Relaxed surfaces of Nb6Si2O11 (C2/m)

Miller indices refer to the conventional cell with roughly a = 10.4 Å, b = 6.0 Å, c = 7.7 Å, beta = 116.4°. A slab's termination, or an adsorbate's site, needn't be the most stable one. Unless it was free, the lattice is the bulk crystal's, which may come from another functional.

A (001) slab (12 Nb, 22 O and 4 Si atoms), relaxed in r2SCAN:
38
Lattice="6.028 0 0 -3.014 5.2336 0 0 0 28.1445" pbc="T T F"
Si 3.014 0.328 7.119
O 1.614 0.853 8.133
O 4.414 0.853 8.133
O 0 3.908 8.056
O 3.014 3.568 8.262
Nb 0 1.632 9.182
Nb -1.65 4.439 9.305
Nb 1.65 4.439 9.305
O 3.014 0.041 10.538
O -1.505 2.652 10.536
O 1.505 2.652 10.536
Nb 1.378 0.863 11.537
Nb 4.65 0.863 11.537
Nb 3.014 3.657 11.7
O -1.385 4.451 12.873
O 1.385 4.451 12.873
O 3.014 1.358 12.961
O 0 1.654 12.978
Si 0 5.03 13.549
Si 0 1.59 14.596
O 0 0.029 15.184
O 0 4.967 15.167
O 1.385 2.169 15.271
O 4.643 2.169 15.271
Nb 3.014 2.963 16.444
Nb 1.636 0.524 16.607
Nb 4.392 0.524 16.607
O 0 1.346 17.606
O -1.505 3.968 17.608
O 1.505 3.968 17.608
Nb 1.65 2.181 18.84
Nb 4.378 2.181 18.84
Nb 0 4.988 18.963
O 3.014 3.052 19.883
O 1.4 0.534 20.011
O 4.628 0.534 20.011
O 0 2.713 20.089
Si 0 1.058 21.026

A (20-1) slab (18 Nb, 33 O and 6 Si atoms), relaxed in r2SCAN:
57
Lattice="6.028 0 0 3.014 7.3344 0 0 0 30.1976" pbc="T T F"
O 4.781 0.329 7.431
Nb 2.975 6.34 8.177
O 4.656 5.046 8.702
O 7.41 5.023 8.721
O 5.981 2.712 8.799
Nb 4.561 1.14 9.174
O 2.927 2.604 9.213
Si 6.017 4.286 9.173
Nb 1.266 1.209 9.447
O 6.025 7.293 9.956
Nb 7.676 6.104 10.547
Nb 4.379 6.087 10.59
Si 3.026 2.929 10.829
O 6.04 4.634 10.821
O 3.018 4.535 11.123
O 4.433 2.205 11.233
O 1.686 2.162 11.374
Nb 5.998 0.908 11.747
O 4.514 6.809 12.528
O 7.525 6.82 12.516
Nb 6.032 5.429 13.303
O 4.405 4.11 13.86
O 7.664 4.114 13.862
O 3.026 1.78 13.975
O 6.035 1.65 14.236
Si 3.019 3.359 14.313
Nb 1.662 0.21 14.486
Nb 4.378 0.207 14.482
O 3.018 6.345 15.099
Nb 4.676 5.146 15.712
Nb 7.392 5.148 15.715
Si 6.033 1.997 15.884
O 3.021 3.705 15.962
O 6.04 3.575 16.223
O 1.391 1.246 16.338
O 4.65 1.242 16.336
Nb 6.032 7.261 16.894
O 4.514 5.881 17.67
O 7.525 5.87 17.681
Nb 2.984 4.448 18.451
O 4.7 3.194 18.824
O 1.419 3.15 18.964
O 6.032 0.82 19.075
O 3.026 0.721 19.377
Si 6.04 2.426 19.368
Nb 4.379 6.603 19.607
Nb 7.676 6.586 19.651
O 6.025 5.397 20.242
Nb 4.28 4.146 20.751
Si 3.003 1.07 21.025
O 5.941 2.751 20.985
Nb 7.575 4.216 21.024
O 2.967 2.643 21.399
O 1.642 0.31 21.495
O 4.396 0.333 21.476
Nb 2.975 6.35 22.02
O 7.795 5.027 22.767
